Relaxed structures: I-42d MgGeP2(110) on Cmce P(010)

2 cells of MgGeP2(110) on 6 of P(010), with [1-1-1] along [100]; the film is strained by +4.4% and −1.5% in the plane and −0.8% along its normal. The learned potential PET-MAD placed the film on the substrate, for up to three pairs of terminations. DFT then relaxed up to 6 Å on each side of the interface, with the rest of the substrate held and the rest of the film rigid, and the same atoms of each slab alone.

The interface (18 Ge, 18 Mg and 156 P atoms), relaxed in r2SCAN+rVV10:
192
Lattice="-6.5743 0 0 -3.2871 -13.451 0 0 0 56" pbc="T T F"
P -6.582 -13.015 6.81
P -3.295 -13.015 6.81
P -8.226 -11.558 6.817
P -4.939 -11.558 6.817
P -6.582 -8.531 6.81
P -3.295 -8.531 6.81
P -8.226 -7.075 6.817
P -4.939 -7.075 6.817
P -6.582 -4.047 6.81
P -3.295 -4.047 6.81
P -4.939 -2.591 6.817
P -1.651 -2.591 6.817
P -8.225 -10.777 8.907
P -4.938 -10.777 8.907
P -6.583 -9.314 8.902
P -3.296 -9.314 8.902
P -4.938 -6.293 8.907
P -1.651 -6.293 8.907
P -6.583 -4.83 8.902
P -3.296 -4.83 8.902
P -4.938 -1.81 8.907
P -1.651 -1.81 8.907
P -6.583 -0.346 8.902
P -3.296 -0.346 8.902
P -8.218 -13.064 12.122
P -4.931 -13.064 12.122
P -6.574 -11.596 12.122
P -3.287 -11.596 12.122
P -8.218 -8.58 12.122
P -4.931 -8.58 12.122
P -6.574 -7.112 12.122
P -3.287 -7.112 12.122
P -4.931 -4.097 12.122
P -1.644 -4.097 12.122
P -6.574 -2.629 12.122
P -3.287 -2.629 12.122
P -6.574 -10.822 14.233
P -3.287 -10.822 14.233
P -8.218 -9.354 14.233
P -4.931 -9.354 14.233
P -6.574 -6.339 14.233
P -3.287 -6.339 14.233
P -4.931 -4.871 14.233
P -1.644 -4.871 14.233
P -6.574 -1.855 14.233
P -3.287 -1.855 14.233
P -4.931 -0.387 14.233
P -1.644 -0.387 14.233
P -6.574 -13.064 17.452
P -3.287 -13.064 17.452
P -8.218 -11.596 17.452
P -4.931 -11.596 17.452
P -6.574 -8.58 17.452
P -3.287 -8.58 17.452
P -8.218 -7.112 17.452
P -4.931 -7.112 17.452
P -6.574 -4.097 17.452
P -3.287 -4.097 17.452
P -4.931 -2.629 17.452
P -1.644 -2.629 17.452
P -8.218 -10.822 19.563
P -4.931 -10.822 19.563
P -6.574 -9.354 19.563
P -3.287 -9.354 19.563
P -4.931 -6.339 19.563
P -1.644 -6.339 19.563
P -6.574 -4.871 19.563
P -3.287 -4.871 19.563
P -4.931 -1.855 19.563
P -1.644 -1.855 19.563
P -6.574 -0.387 19.563
P -3.287 -0.387 19.563
P -8.218 -13.064 22.782
P -4.931 -13.064 22.782
P -6.574 -11.596 22.782
P -3.287 -11.596 22.782
P -8.218 -8.58 22.782
P -4.931 -8.58 22.782
P -6.574 -7.112 22.782
P -3.287 -7.112 22.782
P -4.931 -4.097 22.782
P -1.644 -4.097 22.782
P -6.574 -2.629 22.782
P -3.287 -2.629 22.782
P -6.574 -10.822 24.893
P -3.287 -10.822 24.893
P -8.218 -9.354 24.893
P -4.931 -9.354 24.893
P -6.574 -6.339 24.893
P -3.287 -6.339 24.893
P -4.931 -4.871 24.893
P -1.644 -4.871 24.893
P -6.574 -1.855 24.893
P -3.287 -1.855 24.893
P -4.931 -0.387 24.893
P -1.644 -0.387 24.893
P -4.952 -11.545 27.844
P -6.587 -13.046 27.935
P -3.294 -12.982 27.946
P -6.625 -3.964 27.904
P -3.286 -3.984 27.949
P -4.952 -2.611 27.936
P -8.209 -11.533 28.047
P -1.675 -2.535 27.996
P -6.569 -8.441 28.239
P -3.305 -8.429 28.236
P -8.219 -6.951 28.282
P -4.936 -6.971 28.564
P -4.947 -10.96 30.044
P -4.96 -1.771 30.026
P -6.604 -0.289 30.1
P -3.303 -0.266 30.105
P -8.22 -10.892 30.229
P -1.657 -1.743 30.154
P -3.318 -9.46 30.255
P -6.565 -9.427 30.277
P -1.627 -6.555 30.505
P -6.601 -4.984 30.689
P -4.935 -6.485 30.801
P -3.24 -5.03 30.818
P -5.098 -11.042 32.8
P -6.924 -4.285 32.784
Mg -6.588 -1.667 32.84
Mg -4.885 -8.461 32.885
Ge -2.489 -5.161 33.148
P -4.17 -0.668 33.054
P -2.507 -7.488 33.177
Ge -7.055 -11.845 33.424
P -8.452 -10.754 34.852
P -3.537 -4.019 34.861
Mg -4.159 -11.865 35
Mg -5.812 -5.116 34.967
Ge -3.353 -1.664 34.982
Ge -8.213 -8.396 35.075
P -6.01 -7.675 35.069
P -1.12 -0.984 35.051
P -4.416 -0.918 36.912
Mg -7.435 -11.798 36.988
Ge -4.938 -8.395 37.008
P -2.754 -7.622 36.957
Mg -2.515 -5.051 36.972
Ge -6.608 -1.684 36.999
P -5.092 -10.771 37.111
P -6.748 -4.052 37.102
P -5.924 -7.419 38.901
P -0.993 -0.694 38.901
Ge -4.151 -11.778 39.009
Mg -8.249 -8.448 39.029
Ge -5.795 -5.052 39.009
Mg -3.319 -1.723 39.029
P -8.531 -11.026 39.133
P -3.601 -4.301 39.133
P -5.244 -11.025 40.919
P -6.887 -4.3 40.919
Ge -7.438 -11.778 41.042
Mg -4.962 -8.445 41.022
Ge -2.507 -5.052 41.042
Mg -6.606 -1.719 41.022
P -2.636 -7.42 41.15
P -4.28 -0.694 41.15
P -8.389 -10.782 42.931
P -3.458 -4.057 42.931
Ge -8.26 -8.415 43.04
Ge -3.329 -1.69 43.04
Mg -4.14 -11.811 43.06
Mg -5.784 -5.086 43.06
P -6.066 -7.663 43.164
P -1.135 -0.938 43.164
Mg -7.438 -11.805 45.049
P -2.763 -7.683 44.979
Mg -2.507 -5.08 45.049
P -4.407 -0.957 44.979
Ge -4.964 -8.436 45.057
Ge -6.608 -1.71 45.057
P -5.096 -10.805 45.193
P -6.74 -4.079 45.193
P -5.932 -7.438 46.932
P -1.001 -0.712 46.932
Ge -4.138 -11.796 47.102
Ge -5.781 -5.071 47.102
Mg -8.245 -8.44 47.19
Mg -3.314 -1.714 47.19
P -8.521 -11.014 47.254
P -3.59 -4.288 47.254
Ge -7.201 -12.225 48.68
Ge -2.271 -5.5 48.68
Mg -4.702 -8.628 48.783
Mg -6.346 -1.902 48.783
P -5.16 -11.212 49.112
P -6.803 -4.487 49.112
P -2.511 -7.549 49.451
P -4.155 -0.823 49.451

The strained slab of I-42d MgGeP2(110) alone (18 Ge, 18 Mg and 36 P atoms), relaxed in r2SCAN+rVV10:
72
Lattice="-6.5743 0 0 -3.2871 -13.451 0 0 0 30.24" pbc="T T F"
P -5.111 -10.981 6.694
P -6.755 -4.255 6.694
P -2.445 -7.301 7.071
P -4.088 -0.576 7.071
Mg -4.721 -8.539 7.353
Mg -6.365 -1.814 7.353
Ge -7.004 -11.74 7.496
Ge -2.074 -5.014 7.496
P -8.44 -10.627 8.904
P -3.51 -3.901 8.904
Mg -4.192 -11.674 8.996
Ge -8.24 -8.254 9.047
Mg -5.835 -4.948 8.996
Ge -3.309 -1.528 9.047
P -6.042 -7.51 9.22
P -1.111 -0.785 9.22
P -2.759 -7.512 10.982
P -4.402 -0.786 10.982
Mg -7.459 -11.655 11.077
Ge -4.956 -8.266 11.128
Mg -2.528 -4.93 11.077
Ge -6.6 -1.54 11.128
P -5.101 -10.638 11.189
P -6.744 -3.913 11.189
P -5.935 -7.266 12.997
P -1.004 -0.541 12.997
Ge -4.162 -11.625 13.105
Mg -8.26 -8.296 13.125
Ge -5.806 -4.9 13.105
Mg -3.33 -1.57 13.125
P -8.543 -10.873 13.229
P -3.612 -4.148 13.229
P -5.255 -10.872 15.015
P -6.898 -4.147 15.015
Ge -7.449 -11.625 15.138
Mg -4.973 -8.292 15.118
Ge -2.518 -4.9 15.138
Mg -6.617 -1.566 15.118
P -2.647 -7.267 15.246
P -4.291 -0.541 15.246
P -8.4 -10.629 17.027
P -3.47 -3.904 17.027
Ge -8.271 -8.262 17.136
Ge -3.34 -1.537 17.136
Mg -4.152 -11.658 17.156
Mg -5.795 -4.933 17.156
P -6.077 -7.511 17.26
P -1.147 -0.785 17.26
Mg -7.449 -11.652 19.145
P -2.774 -7.53 19.075
Mg -2.518 -4.927 19.145
P -4.418 -0.804 19.075
Ge -4.975 -8.283 19.153
Ge -6.619 -1.557 19.153
P -5.107 -10.652 19.289
P -6.751 -3.926 19.289
P -5.943 -7.285 21.028
P -1.012 -0.559 21.028
Ge -4.149 -11.643 21.198
Ge -5.792 -4.918 21.198
Mg -8.256 -8.287 21.286
Mg -3.325 -1.562 21.286
P -8.532 -10.861 21.35
P -3.601 -4.136 21.35
Ge -7.212 -12.072 22.776
Ge -2.282 -5.347 22.776
Mg -4.713 -8.475 22.879
Mg -6.357 -1.75 22.879
P -5.171 -11.059 23.208
P -6.814 -4.334 23.208
P -2.522 -7.396 23.547
P -4.166 -0.671 23.547
